Relaxed surfaces of LaSrMgTaO6 (P21)

Miller indices refer to the conventional cell with roughly a = 5.6 Å, b = 5.7 Å, c = 8.0 Å, beta = 90.0°. A slab's termination, or an adsorbate's site, needn't be the most stable one. Unless it was free, the lattice is the bulk crystal's, which may come from another functional.

A (001) slab (4 La, 4 Mg, 24 O, 4 Sr and 4 Ta atoms), relaxed in r2SCAN with the first 18 atoms held:
40
Lattice="5.6293 0 0 0 5.6504 0 0 0 29.8978" pbc="T T F"
O 0.976 5.565 11.829
La 4.199 0.187 11.866
O 4.646 2.74 11.907
La 1.423 3.012 11.871
O 2.67 1.633 13.497
O 3.012 4.382 13.488
Mg 1.399 0.019 13.87
Ta 4.233 2.838 13.908
O 5.384 1.254 14.09
O 0.145 4.028 14.076
O 3.852 2.908 15.807
O 1.766 0.083 15.917
Sr 1.359 2.698 15.855
Sr 4.258 5.523 15.869
O 5.472 1.203 17.648
O 0.234 4.079 17.634
Ta 1.384 0.013 17.816
Mg 4.219 2.844 17.854
O 3.912 2.994 7.777
O 1.685 0.078 7.905
Sr 1.562 2.709 7.971
Sr 4.168 5.385 7.979
O 5.384 1.094 9.693
O 0.321 3.993 9.685
Ta 1.359 0.002 9.819
Mg 4.25 2.809 9.782
O 2.535 1.601 10.181
O 2.995 4.51 10.187
O 2.622 1.551 18.26
O 2.943 4.447 18.256
O 0.967 5.594 19.807
La 4.188 0.112 19.941
O 4.623 2.858 19.866
La 1.486 2.968 19.909
O 2.805 1.546 21.464
O 2.859 4.273 21.48
Ta 4.325 2.887 21.721
Mg 1.36 0.067 21.782
O 5.521 1.451 21.979
O 5.59 4.243 22.007

A (112) slab (8 La, 8 Mg, 48 O, 8 Sr and 8 Ta atoms), relaxed in r2SCAN with the first 32 atoms held:
80
Lattice="7.976 0 0 -0.027 11.2897 0 0 0 27.1631" pbc="T T F"
O 0.963 9.219 11.841
O 0.978 3.103 12.077
O 5.065 3.902 12.129
Sr 0.952 6.445 12.08
Sr 4.88 6.413 12.132
Ta 7.008 9.159 12.138
Mg 3.029 3.539 12.181
Ta 6.999 3.559 12.214
Mg 3.01 9.174 12.178
La 1.172 0.635 12.252
La 5.133 0.62 12.275
O 5.051 9.269 12.61
O 7.23 10.831 13.296
O 3.275 1.834 13.36
O 7.318 5.059 13.401
O 2.725 7.578 13.463
O 6.754 2.313 13.7
O 2.816 4.771 13.843
O 7.24 8.075 13.818
O 2.638 10.457 13.78
O 4.966 6.4 14.662
O 4.981 0.284 14.898
Sr 4.955 3.627 14.902
Ta 3.026 0.74 15.036
Mg 7.032 0.721 15.002
O 1.092 1.084 14.951
Sr 0.907 3.594 14.954
Ta 3.035 6.341 14.959
Mg 7.013 6.355 14.999
La 1.133 9.091 15.096
La 5.148 9.106 15.073
O 1.078 6.45 15.432
O 2.846 1.952 8.004
O 2.935 4.688 8.328
O 2.943 10.194 8.341
O 7.075 2.532 8.432
Ta 3.089 0.573 9.225
O 5.037 0.628 9.204
La 1.13 3.186 9.24
La 5.017 3.193 9.183
O 4.954 6.4 9.177
O 1.04 6.674 9.176
Ta 2.968 6.187 9.421
Sr 4.852 9.2 9.432
Mg 7.014 0.797 9.495
Sr 1.123 9.203 9.463
Mg 6.974 6.27 9.56
O 1.07 0.642 9.732
O 7.23 4.624 10.509
O 3.125 7.93 10.493
O 6.789 10.277 10.523
O 3.28 2.278 10.554
O 2.826 5.225 10.99
O 6.815 7.573 11.014
O 6.708 1.889 11.106
O 3.22 10.858 11.072
O 3.235 8.064 16.038
O 7.173 10.33 16.141
O 3.288 2.257 16.234
O 6.817 4.689 16.193
O 6.649 7.66 16.582
O 2.845 10.877 16.649
O 6.916 1.952 16.702
O 3.331 5.293 16.669
Sr 0.879 0.792 17.568
Mg 3.099 3.623 17.589
O 1 9.014 17.611
Sr 5.108 0.705 17.66
Ta 6.952 3.692 17.735
Mg 3.033 9.076 17.73
O 1.006 3.4 17.82
O 5.017 9.418 17.795
Ta 6.997 9.345 17.969
La 0.971 6.637 18.058
La 5.099 6.669 18.126
O 5.078 3.333 18.193
O 3.025 7.345 18.806
O 7.096 10.999 18.838
O 7.091 5.179 18.872
O 7.026 7.907 19.174

A (010) slab (4 La, 4 Mg, 24 O, 4 Sr and 4 Ta atoms), relaxed in r2SCAN with the first 16 atoms held:
40
Lattice="5.6293 0 0 0.004 7.9873 0 0 0 26.638" pbc="T T F"
O 0.98 0.039 11.828
Sr 4.266 3.987 11.786
Ta 1.392 2.04 11.926
Mg 1.407 5.986 11.932
O 1.774 3.939 11.997
La 4.203 0.003 12.101
O 5.48 2.208 13.116
O 5.392 5.765 13.168
O 2.613 1.619 13.47
O 2.678 6.359 13.546
Sr 1.367 4.001 14.611
O 4.654 7.948 14.653
Mg 4.227 2.001 14.757
O 3.86 4.048 14.822
Ta 4.241 5.948 14.752
La 1.431 7.985 14.926
O 2.527 6.146 8.132
O 2.288 1.807 8.163
Sr 1.427 3.941 8.834
O 4.609 7.901 8.93
O 4.105 4.065 9.04
La 1.405 0.098 9.138
Mg 4.03 1.969 9.119
Ta 4.081 6.015 9.21
O 0.205 5.798 10.162
O 0.238 2.198 10.332
O 3.026 1.66 10.836
O 3.118 6.244 10.8
O 0.278 2.217 15.918
O 0.206 5.827 15.879
O 3.035 6.286 16.348
O 2.996 1.75 16.535
O 1.238 0.062 17.539
Ta 1.245 2.085 17.491
Sr 4.187 4.039 17.54
Mg 1.233 5.928 17.569
O 1.719 3.931 17.772
La 4.351 7.853 17.805
O 5.349 2.015 18.6
O 5.116 6.022 18.573

A (111) slab (6 La, 6 Mg, 36 O, 6 Sr and 6 Ta atoms), relaxed in r2SCAN with the first 22 atoms held:
60
Lattice="7.976 0 0 3.9759 8.9288 0 0 0 26.2826" pbc="T T F"
Sr 4.955 7.647 11.328
Sr 8.883 7.633 11.387
O 2.665 3.062 11.672
O 9.068 5.25 12.178
O 2.752 0.23 12.282
Mg 7.032 4.922 12.341
O 4.981 4.475 12.381
Ta 3.026 4.952 12.367
O 7.267 0.814 12.461
O 3.345 6.749 13.019
La 5.175 2.189 13.326
La 1.16 2.182 13.353
O 6.819 6.616 13.53
O 8.969 8.421 13.792
O 7.278 3.677 13.999
Ta 7.038 8.458 14.092
Mg 11.016 8.484 14.125
O 2.781 4.239 14.171
O 5.081 8.711 14.506
O 3.284 1.481 14.663
Sr 8.958 5.865 14.895
Sr 4.91 5.851 14.955
Sr 1.379 0.685 8.124
O 6.625 4.813 8.323
O 5.024 7.097 8.498
O 7.259 1.98 8.715
O 8.94 6.312 8.802
O 2.891 2.716 8.893
Ta 6.956 6.589 8.917
Mg 10.963 6.783 8.978
O 7.18 8.508 9.329
La 4.982 3.763 9.664
La 9.05 3.916 9.713
O 10.812 8.354 10.061
O 1.04 1.152 10.447
O 3.293 5.415 10.372
Mg 3.053 1.334 10.546
Ta 7.062 1.305 10.474
O 6.774 6.123 10.695
O 5.079 1.581 10.841
O 7.226 3.258 11.109
O 6.669 1.277 15.244
O 5.069 3.465 15.715
O 10.875 7.261 15.753
O 8.978 2.693 15.903
Mg 3.022 3.163 15.921
Ta 7.046 3.186 15.964
O 7.184 8.022 16.112
O 7.249 5.021 16.475
La 1.296 0.593 16.882
La 5.175 0.562 16.938
O 2.923 4.898 17.157
Mg 7.136 6.621 17.495
Ta 10.99 6.804 17.543
O 3.35 1.814 17.576
O 6.607 2.475 17.692
O 5.056 6.48 17.811
O 9.106 7.042 17.968
O 11.371 8.63 18.046
Sr 4.778 3.911 18.244

A (011) slab (6 La, 6 Mg, 36 O, 6 Sr and 6 Ta atoms), relaxed in r2SCAN with the first 22 atoms held:
60
Lattice="5.6293 0 0 0.004 9.7839 0 0 0 29.4732" pbc="T T F"
Mg 1.403 1.64 12.433
Mg 4.227 6.54 12.427
O 0.242 7.433 13.309
O 2.674 2.877 13.535
O 4.65 4.814 13.521
Sr 4.266 9.708 13.468
O 5.388 2.173 13.569
O 1.77 0.006 13.668
La 1.427 5.001 13.723
O 2.956 7.167 13.961
Ta 1.392 8.199 14.707
Ta 4.237 3.237 14.757
O 5.48 9.024 15.582
Sr 1.363 1.567 15.767
O 0.149 3.787 15.825
O 3.016 4.472 15.774
O 0.98 6.509 15.782
O 3.856 1.727 15.911
La 4.203 6.637 16.026
O 2.613 8.748 16.211
Mg 4.223 0.019 17.04
Mg 1.403 4.903 17.046
Mg 1.316 8.25 8.324
O 0.283 4.247 8.764
O 5.147 8.46 8.799
Sr 4.257 6.127 8.945
O 2.486 9.567 8.925
O 4.775 1.514 8.96
O 1.858 6.607 9.057
La 1.376 1.92 9.241
O 2.933 3.952 9.454
Ta 4.225 9.777 9.981
Ta 1.389 4.981 10.093
O 5.494 5.826 10.998
O 0.175 0.488 11.129
O 3.028 1.224 11.143
O 0.98 3.293 11.238
Sr 1.425 8.123 11.318
O 3.871 8.312 11.3
La 4.189 3.344 11.373
O 2.611 5.548 11.649
Sr 4.287 3.206 17.969
O 0.074 1.095 18.128
O 5.378 5.429 18.195
O 2.665 6.108 18.169
O 4.646 8.126 18.177
O 1.819 3.276 18.341
La 1.45 8.232 18.388
O 2.852 0.595 18.486
Ta 4.246 6.507 19.45
Ta 1.468 1.68 19.456
Sr 1.391 5.016 20.188
O 3.025 7.76 20.282
La 4.285 9.679 20.315
O 0.922 0.048 20.357
O 0.146 7.076 20.368
O 0.273 2.808 20.569
O 3.8 4.981 20.603
O 2.996 1.942 20.775
Mg 4.218 3.271 21.204

A (012) slab (8 La, 8 Mg, 48 O, 8 Sr and 8 Ta atoms), relaxed in r2SCAN with the first 29 atoms held:
80
Lattice="5.6293 0 0 0.004 13.8386 0 0 0 28.4189" pbc="T T F"
Ta 4.237 5.755 11.846
Mg 4.227 12.706 11.811
O 1.77 2.346 11.897
La 4.203 9.383 11.91
O 0.238 0.004 12.344
O 3.016 7.258 12.395
O 0.149 6.629 12.671
O 2.956 13.809 13.047
Ta 1.388 1.192 13.407
Sr 1.363 4.516 13.356
O 3.856 4.716 13.438
Mg 1.403 8.088 13.449
O 4.65 11.443 13.417
La 1.427 11.687 13.545
O 5.476 2.261 13.957
O 2.674 9.622 14.076
O 5.388 8.97 14.343
O 2.609 2.21 14.642
Sr 4.262 6.815 14.998
O 0.98 13.795 14.984
Mg 4.223 3.482 15.072
Ta 4.237 10.369 15.108
La 4.199 0.159 15.171
O 1.77 6.96 15.158
O 0.238 4.618 15.605
O 3.016 11.872 15.656
O 0.149 11.244 15.932
O 2.952 4.584 16.309
Sr 1.363 9.131 16.617
O 4.379 0.007 7.424
O 3.128 6.823 8.082
Sr 4.187 11.599 8.457
La 4.187 4.961 8.58
Ta 4.256 1.261 8.734
O 0.773 5.092 8.711
O 3.027 2.677 8.792
Mg 4.219 8.197 8.81
O 1.798 11.776 8.772
O 0.159 9.345 8.946
O 0.242 1.962 9.298
O 2.954 9.337 9.729
Mg 1.347 3.588 9.976
La 1.488 6.933 9.968
Ta 1.332 10.44 10.059
O 3.843 0.198 10.212
O 4.714 6.916 10.226
Sr 1.39 13.696 10.235
O 5.398 11.561 10.609
O 2.737 4.957 10.752
O 5.385 4.321 11.14
O 2.542 11.512 11.413
O 0.939 9.294 11.707
Sr 4.234 2.316 11.86
Ta 1.364 5.795 16.645
O 4.697 2.19 16.715
La 1.432 2.383 16.748
Mg 1.449 12.737 16.658
O 3.831 9.388 16.756
O 2.812 0.33 17.237
O 5.552 7 17.189
O 5.603 13.675 17.674
O 2.619 6.796 17.938
Sr 4.292 11.62 18.133
O 0.878 4.56 18.231
O 1.83 11.517 18.363
Ta 4.274 1.14 18.468
Mg 4.211 8.058 18.48
La 4.092 4.823 18.57
O 2.903 2.493 18.869
O 5.57 9.497 19.052
O 0.097 2.035 19.436
O 3.84 13.637 19.72
Mg 1.445 3.422 19.755
O 4.833 6.599 19.812
Ta 1.424 10.354 19.765
O 2.74 9.036 19.853
Sr 1.418 13.705 19.886
La 1.416 6.76 20.049
O 2.39 4.885 20.509
O 1.088 11.554 21.082

A (11-1) slab (6 La, 6 Mg, 36 O, 6 Sr and 6 Ta atoms), relaxed in r2SCAN with the first 23 atoms held:
60
Lattice="7.976 0 0 -3.9703 8.9263 0 0 0 26.9064" pbc="T T F"
O 2.662 4.149 11.388
O 0.987 1.917 11.947
O 2.778 6.853 11.949
Ta -0.944 2.18 12.098
Mg 3.034 2.222 12.097
O 5.075 2.663 12.144
O -0.701 6.378 12.296
O 3.339 0.295 12.819
La 5.172 4.947 13.08
La 1.157 4.964 13.102
O 6.813 0.623 13.232
O -2.884 7.648 13.512
O -0.711 3.429 13.659
Ta -0.95 7.62 13.864
Mg 3.056 7.582 13.872
O 2.749 2.934 14.018
O 1.005 7.345 14.253
O 3.281 5.589 14.449
Sr 0.976 1.264 14.653
Sr 4.905 1.303 14.701
O -1.311 5.93 14.957
O 4.99 3.698 15.516
O -1.195 8.633 15.518
O 4.79 0.672 8.094
O 1.33 0.886 8.214
O -0.947 2.708 8.331
Mg 6.938 0.64 8.522
Ta 3.057 0.397 8.749
O 3.17 4.439 8.78
O 3.169 7.561 9.31
La 1.043 3.229 9.432
La 5.177 3.202 9.496
O -1.051 7.763 9.719
O 1.021 5.757 9.961
O 3.211 1.629 10.119
Ta 2.974 5.82 10.108
Mg -0.93 5.854 10.428
O 6.712 1.119 10.488
O 4.996 5.604 10.573
O -0.78 3.853 10.911
Sr -3.2 8.341 11.141
Sr 1.093 8.324 11.161
Mg -0.96 4.058 15.62
Ta 3.063 4.016 15.688
O 1.094 4.44 15.747
O 3.178 8.082 16.088
O -0.599 2.104 16.257
La 1.126 6.815 16.609
O 2.833 2.426 16.917
La -2.555 6.648 16.917
O 5.149 0.579 17.263
O 3.281 5.154 17.321
Mg 3.026 0.394 17.363
Ta 7.139 0.683 17.428
O -1.25 4.65 17.556
O 0.991 0.174 17.783
O -0.606 7.42 17.865
Sr 5.05 3.105 18.098
Sr 0.728 3.4 18.109
O 6.994 1.812 18.941

A (11-2) slab (8 La, 8 Mg, 48 O, 8 Sr and 8 Ta atoms), relaxed in r2SCAN with the first 32 atoms held:
80
Lattice="7.976 0 0 0.0326 11.2858 0 0 0 26.6831" pbc="T T F"
O 5.092 10.529 11.55
Sr 4.949 2.015 11.83
O 5.075 5.367 11.829
Sr 0.902 2.068 11.862
O 0.987 4.597 11.878
Mg 3.034 4.934 11.924
Ta 7.032 4.895 11.938
Mg 3.056 10.58 11.914
Ta 7.026 10.614 11.894
La 5.172 7.83 11.995
La 1.157 7.853 12.011
O 1.005 10.476 12.35
O 7.265 6.573 13.025
O 6.748 0.812 13.142
O 3.281 8.872 13.091
O 3.339 3.334 13.218
O 6.813 3.776 13.506
O 2.749 6.217 13.521
O 6.665 9.356 13.465
O 3.27 0.471 13.621
O 1.086 2.061 14.373
Ta 3.02 2.146 14.716
Mg 7.026 2.112 14.736
Sr 0.976 4.833 14.652
Sr 4.905 4.885 14.685
O 4.99 7.415 14.701
Mg 7.037 7.752 14.746
O 1.102 8.184 14.652
Ta 3.059 7.712 14.76
La 1.199 10.647 14.818
La 5.16 10.67 14.833
O 4.976 2.007 15.172
O 2.903 0.435 8.037
O 3.144 5.94 8.146
O 6.909 9.561 8.089
O 7.01 4.08 8.151
Sr 0.926 10.4 8.808
O 1.112 7.637 8.863
Sr 5.049 10.524 8.951
O 4.96 2.005 9.073
Mg 7.007 2.28 9.131
O 1.106 2.384 9.053
La 0.992 4.857 9.054
La 5.165 4.883 9.142
Mg 7.048 7.938 9.124
Ta 2.997 1.869 9.198
Ta 3.005 7.516 9.229
O 4.984 7.626 9.359
O 3.18 3.767 10.07
O 2.865 9.289 10.126
O 7.208 6.046 10.238
O 7.285 0.491 10.362
O 2.865 0.976 10.817
O 6.772 3.34 10.804
O 2.81 6.603 10.832
O 7.248 8.877 10.923
O 3.238 9.459 15.745
O 7.233 0.444 15.869
O 2.842 3.683 15.883
O 7.222 6.087 15.852
O 2.68 0.932 16.355
O 2.881 6.595 16.364
O 7.159 3.27 16.604
O 6.813 9.085 16.553
Ta 7.076 5.187 17.45
Mg 3.016 4.801 17.512
O 5.111 4.853 17.468
Ta 7.077 10.823 17.491
O 5.081 10.976 17.452
La 5.007 2.237 17.607
Sr 4.925 7.723 17.637
Mg 3.092 10.372 17.565
O 0.98 10.462 17.625
La 1.156 2.286 17.704
O 0.979 4.799 17.831
Sr 1.145 7.861 17.8
O 3.117 2.997 18.549
O 7.082 1.102 18.59
O 6.993 6.635 18.596
O 3.128 8.743 18.582

A (110) slab (6 La, 6 Mg, 36 O, 6 Sr and 6 Ta atoms), relaxed in r2SCAN with the first 20 atoms held:
60
Lattice="7.976 0 0 0.0028 7.9873 0 0 0 26.0466" pbc="T T F"
Sr 4.952 3.984 11.808
O 6.751 2.205 11.886
Sr 0.905 3.998 11.868
O 3.264 6.366 11.886
O 3.272 1.626 11.984
O 6.725 5.763 11.986
La 1.172 7.982 12.046
La 5.13 0 12.073
O 1.089 2.219 13.639
O 7.257 7.945 13.558
O 3.342 3.936 13.722
O 0.99 5.776 13.667
Ta 3.023 2.036 13.942
Mg 7.029 1.998 13.932
Ta 7.035 5.945 13.919
Mg 3.037 5.983 13.937
O 2.662 0.036 14.164
O 4.979 1.616 14.167
O 6.816 4.045 14.239
O 5.078 6.356 14.176
O 2.655 2.155 7.783
O 7.212 6.563 7.824
O 2.781 5.834 7.91
O 7.18 1.617 7.962
Sr 4.543 3.866 8.017
Sr 1.071 4.016 8.032
La 1.143 0.113 8.146
La 5.386 7.871 8.173
O 5.057 2.191 9.635
O 4.99 5.783 9.6
O 3.309 7.951 9.569
O 7.311 3.949 9.711
Mg 3.028 1.96 9.946
Ta 3.051 6.02 9.937
Ta 6.988 2.066 9.978
Mg 7.036 5.972 9.964
O 6.667 0.042 10.15
O 0.966 1.633 10.107
O 2.834 4.058 10.07
O 1.098 6.356 10.085
O 2.817 2.21 15.849
O 7.274 6.307 15.829
O 7.267 1.776 15.912
O 2.855 5.702 15.934
Sr 0.961 3.987 16.011
Sr 4.978 3.958 16.041
La 5.096 7.951 16.216
La 1.113 7.984 16.277
O 5.094 1.988 17.645
O 3.112 7.919 17.606
O 7.059 3.943 17.702
O 4.99 5.987 17.672
Ta 7.07 2.013 17.77
Ta 3.022 5.847 17.791
O 6.947 0.056 17.928
Mg 3.044 2.027 17.892
Mg 7.051 5.981 17.879
O 1.003 1.881 17.986
O 1.12 6.117 17.972
O 3.043 4.02 18.136

A (101) slab (6 La, 6 Mg, 36 O, 6 Sr and 6 Ta atoms), relaxed in r2SCAN:
60
Lattice="5.6504 0 0 0 9.774 0 0 0 29.4402" pbc="T T F"
Mg 2.708 2.281 8.343
O 0.865 2.044 8.593
O 1.563 6.073 8.776
Sr 2.839 8.552 8.839
O 3.902 0.986 8.951
O 4.352 6.394 9.125
O 0.467 8.969 9.206
O 3.19 3.838 9.263
La 0.01 4.33 9.284
Ta 5.643 0.837 9.951
Ta 2.854 5.73 10.117
O 5.403 2.622 10.975
O 2.681 7.454 11.015
Sr 5.644 7.412 11.127
O 1.37 4.916 11.23
O 1.555 0.605 11.262
O 4.512 0.109 11.461
La 3.016 2.513 11.476
O 4.132 4.998 11.512
Mg 2.84 9.003 12.362
Mg 0.017 4.081 12.507
O 1.585 3.039 13.342
O 1.156 8.181 13.267
La 0.188 0.843 13.486
Sr 2.738 5.764 13.507
O 4.365 2.871 13.584
O 4.063 7.891 13.595
O 2.767 0.651 13.905
O 0.116 5.583 13.889
Ta 5.644 7.377 14.591
Ta 2.819 2.478 14.849
O 5.593 9.204 15.536
O 2.941 4.272 15.551
O 1.237 1.964 15.846
Sr 5.563 4.091 15.933
O 1.54 6.984 15.856
La 3.014 9.012 15.955
O 4.41 6.816 16.099
O 3.981 1.674 16.173
Mg 2.842 5.774 16.933
Mg 0.015 0.852 17.078
O 1.307 4.857 17.928
La 0.19 7.342 17.964
O 1.686 9.746 17.979
O 4.195 4.939 18.21
O 4.381 9.25 18.179
Sr 2.818 2.443 18.313
O 5.507 2.401 18.425
O 2.578 7.233 18.465
Ta 0.029 4.125 19.323
Ta 2.818 9.018 19.49
O 3.292 0.886 20.234
La 2.835 5.525 20.156
O 0.364 6.017 20.178
O 1.527 3.461 20.315
O 1.077 8.869 20.489
Sr 0.014 1.303 20.601
O 4.388 3.782 20.664
O 3.69 7.811 20.847
Mg 5.533 7.574 21.097

A (001) slab (8 La, 8 Mg, 48 O, 8 Sr and 8 Ta atoms), relaxed in r2SCAN:
80
Lattice="5.6504 0 0 0 11.2587 0 0 0 31.724" pbc="T T F"
O 3.048 7.461 7.762
O 0.116 9.488 7.883
Sr 5.376 7.074 7.985
Sr 2.74 9.661 7.967
O 4.17 5.344 9.6
O 1.162 5.695 9.557
O 4.053 11.064 9.643
O 1.307 0.142 9.688
Mg 2.807 6.898 9.652
Ta 0.024 9.999 9.698
Mg 2.861 1.42 10.029
Ta 0.017 4.267 10.093
O 4.464 8.357 10.17
O 1.539 8.642 10.186
O 1.487 2.948 10.305
O 4.402 2.733 10.352
La 0.191 7.261 11.792
La 3.012 9.794 11.775
O 5.563 10.25 11.809
La 0.156 1.356 11.888
La 2.952 4.201 11.905
O 5.635 4.735 11.888
O 2.724 6.596 11.859
O 2.752 0.952 11.957
O 4.359 2.653 13.472
O 1.603 2.946 13.499
O 4.36 8.261 13.464
O 1.615 8.575 13.453
Ta 2.842 1.395 13.934
Mg 0.009 4.226 13.928
Ta 2.827 7.01 13.868
Mg 0.015 9.866 13.869
O 1.271 0.234 14.129
O 4.026 5.48 14.063
O 1.273 5.846 14.105
O 4.073 11.158 14.115
O 2.912 1.815 15.824
Sr 5.518 6.981 15.847
O 2.903 7.407 15.772
Sr 2.708 9.892 15.826
Sr 5.533 1.379 15.898
Sr 2.693 4.289 15.877
O 0.087 9.456 15.9
O 0.077 3.863 15.952
O 1.248 0.112 17.609
O 4.098 5.424 17.619
O 4.097 11.036 17.595
O 1.201 5.791 17.661
Mg 2.835 7.045 17.796
Ta 0.017 9.876 17.79
Mg 2.84 1.404 17.855
Ta 0.002 4.26 17.856
O 4.428 8.324 18.225
O 4.44 2.696 18.271
O 1.535 3.01 18.26
O 1.534 8.617 18.252
O 2.81 6.536 19.836
La 0.126 7.069 19.819
La 2.981 9.914 19.836
O 5.577 10.319 19.767
O 2.738 1.02 19.915
La 0.187 1.476 19.949
La 3.016 4.009 19.932
O 5.549 4.675 19.865
O 4.312 8.322 21.419
O 1.577 8.538 21.372
O 4.364 2.629 21.539
O 1.639 2.914 21.554
Ta 2.842 7.003 21.631
Mg 0.036 9.851 21.695
Ta 2.849 1.271 22.026
O 4.133 11.129 22.036
O 1.228 0.206 22.081
Mg 5.632 4.372 22.072
O 1.344 5.927 22.124
O 3.988 5.576 22.167
Sr 2.551 4.196 23.739
Sr 5.565 1.609 23.757
O 2.941 1.782 23.841
O 0.223 3.809 23.962
